Relaxed surfaces of CaIn3 (P63/mmc)

Miller indices refer to the conventional cell with roughly a = 6.8 Å, c = 5.0 Å. A slab's termination, or an adsorbate's site, needn't be the most stable one. Unless it was free, the lattice is the bulk crystal's, which may come from another functional.

A (20-21) slab (10 Ca and 30 In atoms), relaxed in r2SCAN+rVV10:
40
Lattice="6.704 0 0 3.352 11.9397 0 0 0 25.7335" pbc="T T F"
Ca 6.692 0.759 7.443
In 3.34 1.161 7.361
In 5.041 6.691 7.525
In 8.349 6.699 7.524
Ca 6.695 9.702 7.687
In 3.339 9.371 7.802
In 1.631 3.653 8.068
In 5.052 3.653 8.064
In 5.017 11.4 10.002
In 8.379 11.395 9.997
In 3.337 5.456 10.083
In 4.988 8.214 10.289
In 8.406 8.212 10.296
Ca 6.694 5.452 10.381
In 6.7 2.178 10.592
Ca 3.351 2.258 10.649
In 3.342 9.891 12.314
Ca 6.693 9.762 12.658
In 1.613 3.925 12.831
In 5.101 3.914 12.834
In 1.604 0.645 12.9
In 5.092 0.633 12.903
Ca 3.363 6.736 13.075
In 6.714 6.607 13.419
Ca 3.353 2.3 15.084
In 6.708 2.38 15.142
In 5.068 8.284 15.445
In 8.354 8.286 15.438
Ca 3.362 11.046 15.352
In 1.677 5.103 15.737
In 5.039 5.098 15.732
In 6.719 11.042 15.651
In 1.652 0.906 17.67
In 5.073 0.906 17.665
In 6.717 7.127 17.931
Ca 3.361 6.796 18.047
In 5.015 9.807 18.209
In 8.411 9.799 18.21
Ca 6.716 3.799 18.291
In 3.364 3.398 18.372

A (10-10) slab (6 Ca and 18 In atoms), relaxed in r2SCAN+rVV10:
24
Lattice="5.2165 0 0 0 6.704 0 0 0 30.5023" pbc="T T F"
In 1.304 0 7.459
Ca 1.304 3.352 7.5
In 3.912 1.576 8.378
In 3.912 5.128 8.378
In 1.304 1.61 10.313
In 1.304 5.094 10.313
In 3.912 0 11.206
Ca 3.912 3.352 11.39
Ca 1.304 0 13.271
In 1.304 3.352 13.404
In 3.912 1.732 14.334
In 3.912 4.972 14.334
In 1.304 1.732 16.169
In 1.304 4.972 16.169
In 3.912 3.352 17.098
Ca 3.912 0 17.232
Ca 1.304 3.352 19.112
In 1.304 0 19.297
In 3.912 1.61 20.19
In 3.912 5.094 20.19
In 1.304 1.576 22.124
In 1.304 5.128 22.124
In 3.912 0 23.044
Ca 3.912 3.352 23.003

A (30-31) slab (12 Ca and 36 In atoms), relaxed in r2SCAN+rVV10:
48
Lattice="6.704 0 0 3.352 16.6919 0 0 0 24.9995" pbc="T T F"
Ca 6.704 13.491 7.283
In 4.996 10.719 7.513
In 8.412 10.719 7.513
In 3.352 13.578 7.55
Ca 6.704 5.017 8.296
In 3.352 5.468 8.342
In 1.592 7.902 8.664
In 5.112 7.902 8.664
In 6.704 1.822 8.885
Ca 3.352 2.233 8.875
In 5.07 15.864 8.885
In 8.338 15.864 8.885
In 5.066 12.694 10.076
In 8.342 12.694 10.076
In 3.352 10.028 10.194
Ca 6.704 10.004 10.778
In 1.651 4.168 11.047
In 5.053 4.168 11.047
In 6.704 6.822 11.386
In 3.352 14.775 11.443
In 1.583 0.943 11.456
In 5.121 0.943 11.456
Ca 3.352 7.072 11.484
Ca 6.704 14.765 12.046
Ca 3.352 11.709 12.954
Ca 3.352 2.709 13.516
In 5.121 8.839 13.544
In 8.287 8.839 13.544
In 6.704 2.96 13.614
In 6.704 11.698 13.557
In 1.651 5.614 13.953
In 5.053 5.614 13.953
Ca 3.352 16.47 14.222
In 6.704 16.446 14.805
In 4.99 13.779 14.923
In 8.418 13.779 14.923
Ca 3.352 7.549 16.124
In 6.704 7.959 16.115
In 4.986 10.609 16.115
In 8.422 10.609 16.115
In 1.592 1.88 16.335
In 5.112 1.88 16.335
In 3.352 4.314 16.657
Ca 6.704 4.764 16.703
In 6.704 12.895 17.449
In 5.06 15.755 17.487
In 8.349 15.755 17.487
Ca 3.352 12.983 17.716

A (30-31) slab (18 Ca and 54 In atoms), relaxed in r2SCAN+rVV10:
72
Lattice="6.704 0 0 3.352 16.6919 0 0 0 30.4428" pbc="T T F"
In 3.354 13.649 7.515
Ca 6.704 13.608 7.508
In 4.961 10.836 7.556
In 8.447 10.837 7.56
In 3.346 5.374 8.18
Ca 6.699 5.008 8.361
In 1.657 7.892 8.464
In 5.04 7.894 8.453
Ca 3.354 2.157 9.082
In 6.706 1.851 9.169
In 4.996 15.885 9.16
In 8.413 15.884 9.16
In 4.956 12.726 10.173
In 8.451 12.729 10.174
In 3.349 9.931 10.265
Ca 6.702 9.992 10.383
In 1.619 4.087 11.111
In 5.084 4.089 11.114
In 6.704 6.829 11.232
Ca 3.353 6.859 11.285
In 1.613 0.994 11.8
In 5.094 0.997 11.799
In 3.356 14.859 11.775
Ca 6.706 14.838 12.031
Ca 3.351 11.711 12.979
In 5.096 8.901 13.089
In 8.311 8.902 13.091
In 6.703 11.71 13.121
In 6.703 3.058 13.745
Ca 3.351 2.99 13.826
In 1.62 5.799 13.87
In 5.083 5.8 13.872
Ca 3.353 16.596 14.614
In 5.062 13.807 14.771
In 8.347 13.808 14.772
In 6.705 16.554 14.771
In 6.703 7.9 15.672
In 5.061 10.646 15.671
In 8.346 10.647 15.672
Ca 3.351 7.858 15.829
In 1.732 1.963 16.573
In 4.973 1.962 16.571
Ca 6.705 4.772 16.617
In 3.353 4.704 16.698
In 6.705 12.744 17.322
In 5.097 15.552 17.352
In 8.312 15.553 17.354
Ca 3.353 12.743 17.463
Ca 6.702 9.616 18.412
In 1.739 6.768 18.643
In 4.962 6.765 18.644
In 3.348 9.595 18.667
In 3.352 0.933 19.211
Ca 6.703 0.903 19.158
In 1.733 3.675 19.331
In 4.972 3.674 19.329
Ca 6.706 14.462 20.06
In 3.355 14.523 20.177
In 4.957 11.725 20.269
In 8.452 11.728 20.27
In 3.35 5.912 21.273
In 4.995 8.57 21.282
In 8.412 8.569 21.283
Ca 6.702 5.606 21.361
In 5.047 16.562 21.978
In 8.368 16.56 21.99
Ca 3.357 2.754 22.082
In 6.71 2.388 22.262
In 3.35 10.805 22.928
Ca 6.704 10.846 22.935
In 4.961 13.617 22.883
In 8.447 13.618 22.887

A (10-13) slab (14 Ca and 42 In atoms), relaxed in r2SCAN+rVV10:
56
Lattice="6.704 0 0 3.352 18.182 0 0 0 26.3789" pbc="T T F"
In 1.582 0.425 7.815
In 5.125 0.417 7.803
Ca 6.705 7.809 8.037
In 3.353 7.493 8.074
Ca 6.706 15.962 8.428
In 3.358 15.966 8.495
In 1.701 5.029 8.885
In 5 5.027 8.877
In 5.03 13.261 9.179
In 8.371 13.258 9.198
In 6.705 2.442 9.437
Ca 3.348 10.331 9.696
In 6.697 10.542 9.67
Ca 3.358 2.231 9.863
In 1.679 7.553 10.79
In 5.019 7.55 10.788
In 5.009 17.61 10.75
In 8.411 17.613 10.751
In 3.353 4.917 11.598
In 6.705 14.822 11.554
Ca 3.348 14.816 11.666
Ca 6.702 4.785 11.767
In 5.113 12.036 12.02
In 8.291 12.027 12.03
In 1.57 1.958 12.562
In 5.141 1.96 12.56
In 3.344 9.251 12.884
Ca 6.698 9.294 12.871
Ca 6.711 17.443 13.507
In 3.36 17.486 13.495
In 1.782 6.597 13.817
In 4.915 6.595 13.819
In 5.117 14.71 14.348
In 8.295 14.701 14.359
Ca 3.354 3.77 14.612
Ca 3.356 11.921 14.712
In 6.703 3.638 14.781
In 6.703 11.916 14.825
In 1.673 1.002 15.589
In 5.037 1.005 15.59
In 1.695 9.127 15.628
In 4.997 9.124 15.628
Ca 6.698 6.324 16.516
In 6.711 16.195 16.709
Ca 3.356 16.406 16.683
In 3.351 6.113 16.942
In 5.037 13.479 17.181
In 8.378 13.476 17.2
In 1.651 3.526 17.494
In 5.056 3.528 17.502
In 3.346 10.771 17.884
Ca 6.702 10.776 17.951
Ca 3.351 0.746 18.341
In 6.704 1.062 18.305
In 1.77 8.13 18.564
In 4.931 8.138 18.576

A (10-13) slab (22 Ca and 66 In atoms), relaxed in r2SCAN+rVV10:
88
Lattice="6.704 0 0 3.352 18.182 0 0 0 33.0418" pbc="T T F"
In 5.135 0.344 7.674
In 1.582 0.355 7.679
In 3.355 7.445 7.948
Ca 6.707 7.797 8.024
In 3.355 15.882 8.316
Ca 6.703 15.856 8.255
In 1.697 5.033 8.849
In 5.01 5.033 8.846
In 5.021 13.145 9.05
In 8.372 13.147 9.065
In 6.712 2.386 9.357
Ca 3.36 2.21 9.711
Ca 3.35 10.282 9.656
In 6.699 10.507 9.779
In 5.022 17.551 10.592
In 8.387 17.55 10.597
In 4.99 7.544 10.769
In 1.715 7.551 10.767
In 6.708 14.728 11.365
Ca 3.353 14.784 11.516
In 3.348 4.862 11.589
Ca 6.702 4.75 11.73
In 5.061 11.996 12.06
In 8.347 11.994 12.062
In 1.581 1.923 12.439
In 5.127 1.919 12.446
In 3.35 9.206 12.92
Ca 6.703 9.253 12.989
In 3.354 17.493 13.275
Ca 6.703 17.365 13.413
In 1.74 6.549 13.819
In 4.962 6.55 13.818
In 5.151 14.532 14.19
In 8.264 14.53 14.192
Ca 3.352 3.709 14.655
In 6.701 3.611 14.79
Ca 3.352 11.878 14.939
In 6.7 11.895 14.917
In 1.626 0.985 15.532
In 5.075 0.978 15.537
In 1.766 9.1 15.793
In 4.934 9.104 15.79
Ca 3.358 16.303 16.357
In 6.706 16.243 16.471
In 3.35 6.429 16.571
Ca 6.698 6.369 16.685
In 8.29 13.572 17.248
In 5.122 13.568 17.251
In 1.629 3.512 17.505
In 5.078 3.505 17.509
In 3.356 10.777 18.125
Ca 6.704 10.794 18.103
In 6.707 0.879 18.252
Ca 3.352 0.781 18.387
In 1.792 8.142 18.849
In 4.905 8.14 18.852
In 5.094 16.122 19.223
In 8.316 16.123 19.223
Ca 3.353 5.307 19.629
In 6.702 5.179 19.767
Ca 3.353 13.419 20.053
In 6.706 13.466 20.121
In 1.577 2.571 20.596
In 5.123 2.567 20.603
In 4.995 10.676 20.982
In 8.413 10.678 20.98
Ca 3.354 17.922 21.312
Ca 6.703 7.888 21.526
In 6.708 17.81 21.452
In 3.348 7.944 21.676
In 5.066 15.128 22.273
In 8.341 15.121 22.275
In 1.669 5.122 22.445
In 5.034 5.121 22.449
Ca 3.344 2.28 23.331
In 3.357 12.165 23.263
Ca 6.706 12.39 23.385
In 6.696 2.104 23.685
In 5.035 9.527 23.992
In 8.388 9.524 23.977
In 5.046 17.639 24.196
In 8.359 17.638 24.193
In 6.701 6.79 24.726
Ca 3.353 6.816 24.787
Ca 3.349 14.875 25.018
In 6.701 15.227 25.094
In 1.569 4.146 25.368
In 5.122 4.135 25.363

A (10-12) slab (10 Ca and 30 In atoms), relaxed in r2SCAN+rVV10:
40
Lattice="6.704 0 0 0 12.7297 0 0 0 26.123" pbc="T T F"
Ca 3.352 0.334 7.622
In 0 12.684 7.679
In 1.707 5.698 8.076
In 4.997 5.698 8.076
In 1.709 10.362 8.713
In 4.995 10.362 8.713
Ca 0 2.94 8.965
In 3.352 3.249 8.952
In 3.352 7.805 9.529
Ca 0 7.714 9.989
In 1.673 0.353 10.377
In 5.032 0.353 10.377
In 1.672 4.989 11.086
In 5.032 4.989 11.086
In 0 10.558 11.38
Ca 3.352 10.444 11.634
Ca 3.352 2.315 12.246
In 0 2.294 12.283
In 1.807 7.698 12.672
In 4.897 7.698 12.672
In 1.545 12.465 13.451
In 5.159 12.465 13.451
In 3.352 5.14 13.84
Ca 0 5.118 13.877
Ca 0 9.719 14.488
In 3.352 9.605 14.743
In 1.68 2.445 15.037
In 5.024 2.445 15.037
In 1.68 7.08 15.746
In 5.025 7.08 15.746
Ca 3.352 12.449 16.133
In 0 12.358 16.594
In 0 4.185 17.171
Ca 3.352 4.493 17.158
In 1.643 9.801 17.41
In 5.061 9.801 17.41
In 1.645 1.736 18.047
In 5.059 1.736 18.047
In 3.352 7.479 18.444
Ca 0 7.1 18.501

A (30-31) slab (12 Ca and 36 In atoms), relaxed in r2SCAN+rVV10:
48
Lattice="6.704 0 0 3.352 16.6919 0 0 0 25.1543" pbc="T T F"
Ca 3.348 16.548 7.422
In 3.348 0.359 7.499
In 1.548 2.81 7.789
In 5.151 2.809 7.783
In 3.349 13.365 8.227
Ca 6.702 13.838 8.165
In 5.12 10.861 8.43
In 8.286 10.859 8.434
In 3.346 5.219 9.075
In 1.653 7.919 9.266
In 5.044 7.921 9.259
Ca 6.698 5.133 9.493
In 5.004 15.872 10.201
In 8.402 15.872 10.204
In 6.703 1.932 10.425
Ca 3.353 2.145 10.467
In 4.999 12.792 10.946
In 8.403 12.792 10.95
In 3.352 9.904 11.008
Ca 6.702 9.985 11.437
Ca 3.355 6.837 12.129
In 1.569 4.115 12.279
In 5.137 4.113 12.282
In 6.706 6.898 12.263
In 1.568 0.777 12.872
In 5.135 0.776 12.875
In 3.35 14.685 12.891
Ca 6.701 14.746 13.025
Ca 3.354 11.598 13.718
In 6.704 11.679 14.146
In 5.057 8.79 14.208
In 8.357 8.79 14.205
Ca 3.351 2.746 14.687
In 6.705 2.959 14.73
In 1.654 5.71 14.951
In 5.052 5.711 14.953
Ca 3.358 16.45 15.661
In 5.012 13.662 15.896
In 8.403 13.663 15.888
In 6.71 16.364 16.079
In 4.937 10.721 16.724
In 8.474 10.723 16.721
In 6.707 8.218 16.927
Ca 3.354 7.745 16.989
In 1.553 2.082 17.371
In 5.156 2.081 17.366
In 3.356 4.532 17.655
Ca 6.708 5.035 17.732

A (30-31) slab (18 Ca and 54 In atoms), relaxed in r2SCAN+rVV10:
72
Lattice="6.704 0 0 3.352 16.6919 0 0 0 30.5976" pbc="T T F"
Ca 3.35 16.524 7.529
In 3.351 0.321 7.554
In 1.556 2.778 7.813
In 5.143 2.781 7.812
In 3.35 13.335 8.25
Ca 6.702 13.814 8.3
In 5.089 10.839 8.447
In 8.317 10.837 8.447
In 3.347 5.145 9.059
In 1.714 7.905 9.259
In 4.986 7.907 9.259
Ca 6.702 5.128 9.435
In 4.985 15.858 10.309
In 8.419 15.857 10.308
In 6.703 1.904 10.455
Ca 3.351 2.077 10.511
In 4.943 12.759 11.003
In 8.46 12.762 11
In 3.351 9.905 11.104
Ca 6.704 9.966 11.322
Ca 3.35 6.778 12.097
In 1.57 4.088 12.227
In 5.131 4.089 12.229
In 6.702 6.849 12.175
In 3.349 14.769 12.931
In 1.591 0.895 12.995
In 5.111 0.897 12.994
Ca 6.702 14.75 12.998
Ca 3.352 11.657 13.845
In 5.049 8.86 13.989
In 8.356 8.863 13.992
In 6.704 11.637 14.048
In 6.706 3.038 14.829
Ca 3.353 3.009 14.854
In 1.633 5.811 14.851
In 5.071 5.813 14.852
In 5.071 13.752 15.746
In 8.338 13.75 15.746
Ca 3.351 16.555 15.744
In 6.702 16.525 15.769
In 6.704 7.926 16.549
In 5.052 10.7 16.606
In 8.359 10.703 16.609
Ca 3.352 7.906 16.753
In 1.761 1.977 17.603
In 4.945 1.974 17.603
Ca 6.706 4.813 17.6
In 3.355 4.794 17.666
In 6.706 12.714 18.423
In 5.134 15.475 18.371
In 8.277 15.475 18.369
Ca 3.354 12.785 18.5
Ca 6.704 9.597 19.276
In 3.353 9.658 19.494
In 1.761 6.804 19.595
In 4.948 6.801 19.597
Ca 6.705 0.795 20.086
In 3.354 0.967 20.143
In 1.719 3.705 20.289
In 4.989 3.707 20.29
Ca 6.706 14.435 21.163
In 4.99 11.658 21.339
In 8.422 11.656 21.339
In 3.357 14.418 21.538
In 5.091 8.726 22.15
In 8.319 8.725 22.15
Ca 6.706 5.749 22.298
In 3.355 6.228 22.348
In 1.796 0.093 22.785
In 4.913 0.091 22.786
In 6.705 2.55 23.044
Ca 3.354 3.039 23.068

A (0001) slab (6 Ca and 18 In atoms), relaxed in r2SCAN+rVV10:
24
Lattice="6.704 0 0 -3.352 5.8059 0 0 0 28.0613" pbc="T T F"
Ca 0 3.871 7.435
In 1.634 0.943 7.481
In 5.07 0.943 7.481
In 3.352 3.92 7.481
In 0 1.902 10.102
In -1.705 4.855 10.102
In 1.705 4.855 10.102
Ca 3.352 1.935 10.184
In 1.592 0.919 12.709
In 5.112 0.919 12.709
In 3.352 3.968 12.709
Ca 0 3.871 12.765
Ca 3.352 1.935 15.296
In 0 1.838 15.353
In -1.76 4.887 15.353
In 1.76 4.887 15.353
Ca 0 3.871 17.877
In 1.647 0.951 17.96
In 5.057 0.951 17.96
In 3.352 3.904 17.96
In 0 1.886 20.58
Ca 3.352 1.935 20.626
In -1.718 4.863 20.58
In 1.718 4.863 20.58
